Relaxed structures: Cs2FI

In Cs2FI, a fraction x of the F atoms was replaced by H. Every composition used one cell of 8 atoms with 2 of these sites, and the atoms and the lattice relaxed.

Cs2HI (P4/mbm), unstable to distortion according to a learned potential, relaxed in PBE (GPAW):
{"group": "P4/mbm", "cell": {"a": 9.021, "c": 4.388}, "sites": [["Cs", "4h", 0.1703, 0.3297, 0.5], ["H", "2d", 0, 0.5, 0], ["I", "2a", 0, 0, 0]]}
